Relaxed structures from a DFT study of GaMe3 adsorbed on Si(100)-(2×1), with one NH2 and one H on each dimer, and every NH2 on the same side of the row

They can include metastable forms and reference structures, such as a clean host or a free molecule. Learned potentials proposed many of the starting structures, and made any amorphous part.

A slab (C3GaH37N4Si56), relaxed in r2SCAN+rVV10 with the first 32 atoms held:
101
Lattice="10.8715 0 0 0 10.8715 0 0 0 32" pbc="T T F"
H 0.806 0.806 5.006
H 6.239 0.804 5
H 1.912 1.912 5.006
H 7.35 1.914 5
H 3.524 3.524 5.006
H 8.957 3.522 5
H 4.63 4.63 5.006
H 10.068 4.632 5
H 0.804 6.239 5
H 6.242 6.242 5.006
H 7.348 7.348 5.006
H 1.914 7.35 5
H 3.522 8.957 5
H 8.959 8.959 5.006
H 4.632 10.068 5
H 10.066 10.066 5.006
Si 0 0 5.928
Si 5.436 0 5.928
Si 2.718 2.718 5.928
Si 8.154 2.718 5.928
Si 0 5.436 5.928
Si 5.436 5.436 5.928
Si 2.718 8.154 5.928
Si 8.154 8.154 5.928
Si 4.077 1.359 7.287
Si 9.513 1.359 7.287
Si 1.359 4.077 7.287
Si 6.795 4.077 7.287
Si 4.077 6.795 7.287
Si 9.513 6.795 7.287
Si 1.359 9.513 7.287
Si 6.795 9.513 7.287
Si 8.128 0.022 8.645
Si 5.453 2.691 8.644
Si 10.851 2.742 8.647
Si 8.185 5.415 8.64
Si 2.694 5.456 8.644
Si 0.019 8.126 8.642
Si 5.413 8.181 8.644
Si 2.741 10.859 8.645
Si 1.367 1.371 9.93
Si 4.066 4.066 9.922
Si 6.812 6.805 9.908
Si 9.506 9.504 9.917
Si 6.786 1.354 10.085
Si 9.516 4.079 10.085
Si 1.352 6.785 10.081
Si 4.081 9.527 10.08
Si 5.467 5.417 11.193
Si 0.014 10.852 11.213
Si 2.709 2.731 11.281
Si 8.15 8.158 11.258
Si 5.434 0.003 11.507
Si 8.154 2.711 11.469
Si 0.006 5.425 11.501
Si 2.719 8.155 11.452
Si 4.174 6.713 12.636
Si 9.589 1.261 12.676
Si 6.721 4.141 12.715
Si 9.445 6.866 12.734
Si 1.288 9.569 12.713
Si 3.999 1.44 12.764
Si 1.405 3.992 12.802
Si 6.858 9.435 12.765
Si 3.242 4.975 13.916
Si 7.65 5.928 13.932
Si 10.358 8.67 13.936
Si 2.2 0.481 13.951
Si 0.451 2.151 13.994
Si 4.935 3.246 13.969
Si 5.919 7.605 13.953
Si 8.647 10.403 13.964
H 2.567 0.06 15.338
H 8 5.557 15.341
H 10.757 8.292 15.33
H 5.343 2.909 15.363
H 2.139 6.401 15.398
N 8.191 0.155 15.51
N 2.885 5.717 15.523
N 10.695 2.342 15.605
N 5.377 7.809 15.609
H 9.895 2.959 15.682
H 3.705 6.269 15.802
H 4.786 8.604 15.819
H 8.904 0.688 15.996
H 2.722 2.51 16.102
H 10.82 5.19 16.062
H 7.669 10.448 16.151
H 0.494 2.611 16.317
H 6.063 7.7 16.344
C 2.761 2.876 17.134
C 0.27 5.255 17.108
Ga 2.193 4.772 17.326
H 0.097 6.283 17.439
H 3.796 2.762 17.467
H 2.155 2.196 17.74
H 10.475 4.615 17.693
H 4.316 5.711 18.467
H 3.031 6.929 18.496
C 3.241 5.861 18.605
H 3.009 5.593 19.639

A slab (C3GaH37N4Si56), relaxed in r2SCAN+rVV10 with the first 32 atoms held:
101
Lattice="10.8715 0 0 0 10.8715 0 0 0 32" pbc="T T F"
H 0.806 0.806 5.006
H 6.239 0.804 5
H 1.912 1.912 5.006
H 7.35 1.914 5
H 3.524 3.524 5.006
H 8.957 3.522 5
H 4.63 4.63 5.006
H 10.068 4.632 5
H 0.804 6.239 5
H 6.242 6.242 5.006
H 7.348 7.348 5.006
H 1.914 7.35 5
H 3.522 8.957 5
H 8.959 8.959 5.006
H 4.632 10.068 5
H 10.066 10.066 5.006
Si 0 0 5.928
Si 5.436 0 5.928
Si 2.718 2.718 5.928
Si 8.154 2.718 5.928
Si 0 5.436 5.928
Si 5.436 5.436 5.928
Si 2.718 8.154 5.928
Si 8.154 8.154 5.928
Si 4.077 1.359 7.287
Si 9.513 1.359 7.287
Si 1.359 4.077 7.287
Si 6.795 4.077 7.287
Si 4.077 6.795 7.287
Si 9.513 6.795 7.287
Si 1.359 9.513 7.287
Si 6.795 9.513 7.287
Si 8.131 0.026 8.644
Si 5.462 2.702 8.644
Si 10.844 2.741 8.643
Si 8.165 5.415 8.646
Si 2.698 5.461 8.644
Si 0.029 8.134 8.642
Si 5.411 8.176 8.648
Si 2.741 10.839 8.639
Si 1.352 1.343 9.904
Si 4.088 4.091 9.924
Si 6.782 6.79 9.933
Si 9.521 9.518 9.913
Si 6.795 1.365 10.082
Si 9.498 4.075 10.079
Si 1.371 6.804 10.082
Si 4.074 9.508 10.089
Si 0 0.001 11.248
Si 2.736 2.689 11.193
Si 8.17 8.148 11.216
Si 5.419 5.451 11.286
Si 0 5.438 11.45
Si 8.148 2.718 11.497
Si 2.728 8.149 11.509
Si 5.442 10.868 11.473
Si 1.442 3.984 12.637
Si 9.596 1.298 12.746
Si 4.006 1.43 12.715
Si 9.453 6.867 12.708
Si 6.903 9.45 12.689
Si 1.285 9.585 12.738
Si 6.714 4.153 12.757
Si 4.165 6.756 12.818
Si 2.216 0.511 13.94
Si 0.539 2.243 13.949
Si 3.177 4.914 13.922
Si 7.676 5.946 13.945
Si 10.356 8.66 13.94
Si 4.906 3.22 13.962
Si 6.022 7.705 13.998
Si 8.661 10.386 13.973
H 2.593 0.161 15.345
H 8.098 5.575 15.332
H 10.728 8.261 15.334
H 5.253 2.812 15.356
H 1.695 5.945 15.396
N 2.43 5.251 15.531
N 0.31 2.797 15.596
N 5.883 8.318 15.616
N 8.31 10.851 15.605
H 10.452 3.486 15.739
H 5.326 9.159 15.712
H 7.927 0.901 15.764
H 1.935 4.405 15.837
H 3.017 8.225 15.812
H 5.628 5.447 16.14
H 7.814 10.169 16.166
H 0.201 2.072 16.296
H 5.579 7.658 16.323
C 2.89 7.989 16.875
H 1.844 8.184 17.131
C 5.227 5.445 17.159
Ga 3.349 6.091 17.283
H 3.492 8.706 17.44
H 5.279 4.414 17.516
H 5.917 6.028 17.777
H 1.158 5.436 18.496
H 2.33 4.115 18.612
C 2.217 5.202 18.64
H 2.481 5.528 19.649

A slab (C3GaH37N4Si56), relaxed in r2SCAN+rVV10 with the first 32 atoms held:
101
Lattice="10.8715 0 0 0 10.8715 0 0 0 32" pbc="T T F"
H 0.806 0.806 5.006
H 6.239 0.804 5
H 1.912 1.912 5.006
H 7.35 1.914 5
H 3.524 3.524 5.006
H 8.957 3.522 5
H 4.63 4.63 5.006
H 10.068 4.632 5
H 0.804 6.239 5
H 6.242 6.242 5.006
H 7.348 7.348 5.006
H 1.914 7.35 5
H 3.522 8.957 5
H 8.959 8.959 5.006
H 4.632 10.068 5
H 10.066 10.066 5.006
Si 0 0 5.928
Si 5.436 0 5.928
Si 2.718 2.718 5.928
Si 8.154 2.718 5.928
Si 0 5.436 5.928
Si 5.436 5.436 5.928
Si 2.718 8.154 5.928
Si 8.154 8.154 5.928
Si 4.077 1.359 7.287
Si 9.513 1.359 7.287
Si 1.359 4.077 7.287
Si 6.795 4.077 7.287
Si 4.077 6.795 7.287
Si 9.513 6.795 7.287
Si 1.359 9.513 7.287
Si 6.795 9.513 7.287
Si 8.132 0.026 8.645
Si 5.464 2.701 8.644
Si 10.844 2.741 8.644
Si 8.167 5.413 8.645
Si 2.698 5.46 8.644
Si 0.028 8.135 8.643
Si 5.413 8.175 8.646
Si 2.739 10.84 8.64
Si 1.349 1.343 9.908
Si 4.089 4.088 9.922
Si 6.783 6.787 9.93
Si 9.521 9.52 9.917
Si 6.8 1.368 10.085
Si 9.499 4.073 10.08
Si 1.368 6.802 10.081
Si 4.075 9.509 10.085
Si 2.736 2.687 11.193
Si 8.173 8.14 11.214
Si 10.868 0.004 11.258
Si 5.424 5.444 11.281
Si 8.151 2.72 11.507
Si 10.87 5.435 11.452
Si 2.729 8.148 11.5
Si 5.443 10.87 11.469
Si 1.441 3.98 12.637
Si 4.013 1.433 12.714
Si 9.456 6.866 12.713
Si 6.892 9.436 12.679
Si 1.288 9.58 12.733
Si 9.59 1.295 12.766
Si 6.716 4.155 12.764
Si 4.162 6.747 12.8
Si 2.227 0.504 13.932
Si 3.181 4.91 13.917
Si 10.357 8.666 13.936
Si 0.548 2.235 13.954
Si 4.909 3.217 13.967
Si 7.672 5.955 13.953
Si 5.998 7.702 13.995
Si 8.623 10.378 13.965
H 2.599 0.153 15.34
H 8.097 5.588 15.338
H 10.737 8.269 15.33
H 5.244 2.807 15.36
H 1.782 6.03 15.416
N 2.448 5.266 15.527
N 8.001 10.833 15.512
N 0.343 2.781 15.608
N 5.796 8.329 15.605
H 5.188 9.136 15.68
H 10.416 3.367 15.818
H 1.878 4.455 15.797
H 7.469 10.121 16.001
H 5.652 5.428 16.072
H 8.58 0.484 16.152
H 2.962 8.185 16.183
H 0.459 2.1 16.346
H 5.52 7.662 16.316
C 5.314 5.372 17.112
C 2.905 7.819 17.214
Ga 3.409 5.895 17.349
H 5.464 4.339 17.434
H 1.878 7.971 17.559
H 5.993 5.993 17.705
H 3.545 8.466 17.822
H 2.517 3.709 18.4
H 1.28 4.972 18.504
C 2.352 4.774 18.591
H 2.63 4.96 19.631

A slab (C3GaH37N4Si56), relaxed in r2SCAN+rVV10 with the first 32 atoms held:
101
Lattice="10.8715 0 0 0 10.8715 0 0 0 32" pbc="T T F"
H 0.806 0.806 5.006
H 6.239 0.804 5
H 1.912 1.912 5.006
H 7.35 1.914 5
H 3.524 3.524 5.006
H 8.957 3.522 5
H 4.63 4.63 5.006
H 10.068 4.632 5
H 0.804 6.239 5
H 6.242 6.242 5.006
H 7.348 7.348 5.006
H 1.914 7.35 5
H 3.522 8.957 5
H 8.959 8.959 5.006
H 4.632 10.068 5
H 10.066 10.066 5.006
Si 0 0 5.928
Si 5.436 0 5.928
Si 2.718 2.718 5.928
Si 8.154 2.718 5.928
Si 0 5.436 5.928
Si 5.436 5.436 5.928
Si 2.718 8.154 5.928
Si 8.154 8.154 5.928
Si 4.077 1.359 7.287
Si 9.513 1.359 7.287
Si 1.359 4.077 7.287
Si 6.795 4.077 7.287
Si 4.077 6.795 7.287
Si 9.513 6.795 7.287
Si 1.359 9.513 7.287
Si 6.795 9.513 7.287
Si 8.132 0.026 8.644
Si 5.462 2.701 8.644
Si 10.845 2.741 8.643
Si 8.166 5.415 8.646
Si 2.699 5.461 8.644
Si 0.029 8.134 8.642
Si 5.412 8.175 8.648
Si 2.742 10.839 8.64
Si 1.352 1.343 9.904
Si 4.089 4.09 9.923
Si 6.783 6.79 9.934
Si 9.521 9.518 9.914
Si 6.796 1.364 10.083
Si 9.499 4.075 10.079
Si 1.371 6.804 10.081
Si 4.074 9.508 10.088
Si 0 0.001 11.248
Si 2.736 2.689 11.193
Si 8.17 8.149 11.218
Si 5.421 5.449 11.284
Si 8.149 2.717 11.497
Si 0.001 5.437 11.45
Si 2.729 8.148 11.508
Si 5.444 10.867 11.473
Si 1.443 3.984 12.638
Si 9.597 1.297 12.747
Si 4.007 1.429 12.713
Si 9.454 6.867 12.709
Si 6.902 9.449 12.693
Si 1.285 9.585 12.736
Si 6.717 4.152 12.756
Si 4.166 6.753 12.815
Si 2.218 0.51 13.939
Si 0.541 2.243 13.95
Si 3.181 4.912 13.923
Si 7.677 5.946 13.946
Si 10.359 8.659 13.942
Si 4.908 3.216 13.959
Si 6.018 7.703 13.999
Si 8.663 10.385 13.976
H 2.596 0.156 15.343
H 8.102 5.575 15.331
H 10.736 8.261 15.335
H 5.254 2.804 15.352
H 1.737 5.971 15.419
N 2.447 5.247 15.537
N 0.313 2.802 15.595
N 5.863 8.31 15.618
N 8.314 10.851 15.608
H 10.448 3.485 15.738
H 5.309 9.152 15.716
H 7.929 0.901 15.766
H 1.925 4.412 15.828
H 3.017 8.203 15.971
H 5.652 5.424 16.103
H 7.822 10.169 16.173
H 0.215 2.082 16.301
H 5.559 7.648 16.323
C 2.917 7.912 17.023
C 5.281 5.395 17.133
Ga 3.394 5.998 17.318
H 1.879 8.091 17.316
H 5.369 4.359 17.47
H 3.535 8.6 17.608
H 5.973 5.987 17.741
H 2.433 3.93 18.538
H 1.234 5.231 18.526
C 2.299 5.011 18.637
H 2.576 5.278 19.66

A slab (C3GaH37N4Si56), relaxed in r2SCAN+rVV10 with the first 32 atoms held:
101
Lattice="10.8715 0 0 0 10.8715 0 0 0 32" pbc="T T F"
H 0.806 0.806 5.006
H 6.239 0.804 5
H 1.912 1.912 5.006
H 7.35 1.914 5
H 3.524 3.524 5.006
H 8.957 3.522 5
H 4.63 4.63 5.006
H 10.068 4.632 5
H 0.804 6.239 5
H 6.242 6.242 5.006
H 7.348 7.348 5.006
H 1.914 7.35 5
H 3.522 8.957 5
H 8.959 8.959 5.006
H 4.632 10.068 5
H 10.066 10.066 5.006
Si 0 0 5.928
Si 5.436 0 5.928
Si 2.718 2.718 5.928
Si 8.154 2.718 5.928
Si 0 5.436 5.928
Si 5.436 5.436 5.928
Si 2.718 8.154 5.928
Si 8.154 8.154 5.928
Si 4.077 1.359 7.287
Si 9.513 1.359 7.287
Si 1.359 4.077 7.287
Si 6.795 4.077 7.287
Si 4.077 6.795 7.287
Si 9.513 6.795 7.287
Si 1.359 9.513 7.287
Si 6.795 9.513 7.287
Si 8.132 0.025 8.643
Si 5.461 2.697 8.643
Si 10.848 2.74 8.645
Si 8.176 5.41 8.644
Si 2.696 5.458 8.642
Si 0.023 8.134 8.644
Si 5.414 8.176 8.643
Si 2.736 10.851 8.645
Si 1.353 1.36 9.926
Si 4.079 4.078 9.919
Si 6.795 6.791 9.919
Si 9.518 9.521 9.922
Si 6.802 1.365 10.082
Si 9.508 4.07 10.085
Si 1.356 6.79 10.077
Si 4.076 9.514 10.076
Si 2.723 2.716 11.234
Si 5.436 5.436 11.244
Si 8.162 8.149 11.226
Si 10.865 0.009 11.258
Si 5.445 0 11.465
Si 8.167 2.705 11.502
Si 0.007 5.418 11.476
Si 2.72 8.144 11.468
Si 4.017 1.428 12.713
Si 1.453 4.008 12.729
Si 6.714 4.133 12.734
Si 4.154 6.734 12.729
Si 9.459 6.865 12.714
Si 6.893 9.458 12.701
Si 1.291 9.571 12.713
Si 9.605 1.296 12.784
Si 2.234 0.481 13.919
Si 4.909 3.226 13.945
Si 7.614 5.981 13.875
Si 5.936 7.709 13.948
Si 10.368 8.657 13.932
Si 0.571 2.22 13.989
Si 3.229 4.96 13.977
Si 8.663 10.368 13.991
H 2.616 0.105 15.319
H 5.269 2.84 15.343
H 7.977 5.656 15.309
H 10.756 8.277 15.326
N 2.916 5.444 15.618
N 5.68 8.222 15.591
N 8.306 10.745 15.639
N 0.408 2.678 15.658
H 8.307 2.898 15.672
H 5.151 9.077 15.716
H 2.438 6.326 15.75
H 8.022 0.811 15.889
H 10.735 3.504 15.869
H 10.646 5.688 16.108
H 2.477 4.746 16.208
H 5.35 7.526 16.249
H 7.774 10.059 16.16
H 0.138 1.941 16.298
C 8.082 3.091 16.726
H 7.046 2.806 16.916
C 10.225 5.703 17.118
Ga 8.377 4.999 17.153
H 8.736 2.455 17.329
H 10.26 6.735 17.469
H 5.952 5.684 17.636
H 0.007 5.102 17.758
H 7.039 7.062 17.942
C 6.925 5.982 18.037
H 6.922 5.737 19.104

A slab (H28N4Si56), relaxed in r2SCAN+rVV10 with the first 32 atoms held:
88
Lattice="10.8715 0 0 0 10.8715 0 0 0 28" pbc="T T F"
H 0.806 0.806 5.006
H 6.239 0.804 5
H 1.912 1.912 5.006
H 7.35 1.914 5
H 3.524 3.524 5.006
H 8.957 3.522 5
H 4.63 4.63 5.006
H 10.068 4.632 5
H 0.804 6.239 5
H 6.242 6.242 5.006
H 7.348 7.348 5.006
H 1.914 7.35 5
H 3.522 8.957 5
H 8.959 8.959 5.006
H 4.632 10.068 5
H 10.066 10.066 5.006
Si 0 0 5.928
Si 5.436 0 5.928
Si 2.718 2.718 5.928
Si 8.154 2.718 5.928
Si 0 5.436 5.928
Si 5.436 5.436 5.928
Si 2.718 8.154 5.928
Si 8.154 8.154 5.928
Si 4.077 1.359 7.287
Si 9.513 1.359 7.287
Si 1.359 4.077 7.287
Si 6.795 4.077 7.287
Si 4.077 6.795 7.287
Si 9.513 6.795 7.287
Si 1.359 9.513 7.287
Si 6.795 9.513 7.287
Si 8.13 0.023 8.645
Si 5.458 2.694 8.643
Si 10.849 2.741 8.643
Si 8.175 5.418 8.644
Si 2.695 5.459 8.644
Si 0.021 8.13 8.644
Si 5.413 8.178 8.645
Si 2.744 10.849 8.642
Si 1.364 1.361 9.915
Si 4.077 4.076 9.919
Si 6.796 6.8 9.925
Si 9.509 9.509 9.921
Si 6.79 1.355 10.084
Si 9.512 4.08 10.078
Si 1.36 6.796 10.082
Si 4.079 9.516 10.083
Si 2.721 2.715 11.24
Si 5.441 5.43 11.234
Si 0.015 10.86 11.225
Si 8.151 8.157 11.253
Si 8.155 2.716 11.472
Si 0.006 5.43 11.478
Si 2.727 8.151 11.478
Si 5.439 10.865 11.493
Si 9.592 1.275 12.693
Si 4.006 1.433 12.732
Si 1.424 3.99 12.728
Si 6.721 4.138 12.726
Si 4.144 6.705 12.719
Si 9.45 6.866 12.725
Si 1.291 9.578 12.725
Si 6.859 9.431 12.759
Si 2.206 0.509 13.939
Si 4.925 3.23 13.949
Si 7.656 5.932 13.93
Si 10.355 8.673 13.932
Si 0.477 2.197 13.961
Si 3.2 4.923 13.966
Si 5.925 7.612 13.973
Si 8.644 10.404 13.957
H 2.578 0.132 15.341
H 5.3 2.86 15.349
H 8.025 5.562 15.336
H 10.736 8.294 15.333
N 8.182 0.151 15.508
N 10.809 2.492 15.598
N 2.699 5.257 15.604
N 5.439 7.845 15.635
H 9.984 3.074 15.681
H 1.817 5.743 15.701
H 4.71 8.521 15.822
H 8.886 0.667 16.021
H 7.625 10.455 16.13
H 0.644 2.843 16.235
H 3.391 5.721 16.181
H 6.164 7.92 16.335

The free adsorbate (C3GaH9), relaxed in r2SCAN+rVV10:
13
C3GaH9
Ga 0.015 0.005 -0.009
C 1.187 1.256 0.941
H 2.242 1.076 0.73
H 1.047 1.123 2.019
H 0.951 2.296 0.713
C -1.79 0.564 -0.531
H -2.206 1.302 0.156
H -2.479 -0.277 -0.609
H -1.742 1.036 -1.518
C 0.618 -1.815 -0.42
H 0.281 -2.131 -1.409
H 1.701 -1.926 -0.363
H 0.174 -2.509 0.299
